Relaxed structures: Im-3m Li(100) on I4/mmm VNi3(001)

1 cell of Li(100) on 1 of VNi3(001), with [010] along [100]; the film is strained by +0.3% and +0.3% in the plane and −0.4% along its normal. The learned potential PET-MAD placed the film on the substrate, for up to three pairs of terminations. DFT then relaxed up to 6 Å on each side of the interface, with the rest of the substrate held and the rest of the film rigid, and the same atoms of each slab alone.

The interface (Li7Ni12V4), relaxed in r2SCAN+rVV10:
23
Lattice="3.484 0 0 0 3.484 0 0 0 38.4" pbc="T T F"
V 0.002 0.002 7.412
Ni 1.742 1.743 7.461
Ni 1.742 0 9.173
Ni 0.001 1.742 9.173
Ni 0.001 0.002 10.956
V 1.74 1.743 10.971
Ni 1.742 0 12.725
Ni 0 1.742 12.725
V 0 0 14.502
Ni 1.742 1.742 14.502
Ni 1.742 0 16.255
Ni 0 1.742 16.255
Ni 3.483 0.001 18.034
V 1.742 1.743 18.065
Ni 1.741 0.001 19.733
Ni 3.483 1.743 19.733
Li 3.483 0.001 21.409
Li 1.741 1.747 21.884
Li 0.001 0.039 24.174
Li 1.743 1.781 25.853
Li 0.001 0.043 27.532
Li 1.745 1.792 29.198
Li 0.003 0.052 31.04

The strained slab of Im-3m Li(100) alone (Li7), relaxed in r2SCAN+rVV10:
7
Lattice="3.484 0 0 0 3.484 0 0 0 24" pbc="T T F"
Li 0.005 0.043 6.731
Li 1.747 1.784 8.601
Li 0.003 0.04 10.344
Li 1.744 1.78 11.997
Li 0.002 0.042 13.675
Li 1.745 1.791 15.342
Li 0.003 0.052 17.183

The interface (Li7Ni12V4), relaxed in r2SCAN+rVV10:
23
Lattice="3.484 0 0 0 3.484 0 0 0 38.4" pbc="T T F"
Ni 1.743 0 7.312
Ni 0.002 1.743 7.312
Ni 0 0 8.966
V 1.743 1.743 8.959
Ni 0.001 1.741 10.754
Ni 1.743 3.484 10.754
V 0 0 12.51
Ni 1.742 1.742 12.51
Ni 1.742 0 14.287
Ni 0 1.742 14.287
V 1.742 1.742 16.039
Ni 0 0 16.064
Ni 3.483 1.742 17.855
Ni 1.742 3.483 17.853
V 0 3.483 19.553
Ni 1.74 1.742 19.655
Li 1.74 0.003 21.56
Li 3.459 1.742 21.959
Li 1.51 3.453 24.235
Li 3.26 1.706 25.911
Li 1.517 3.453 27.59
Li 3.261 1.718 29.256
Li 1.519 3.462 31.098
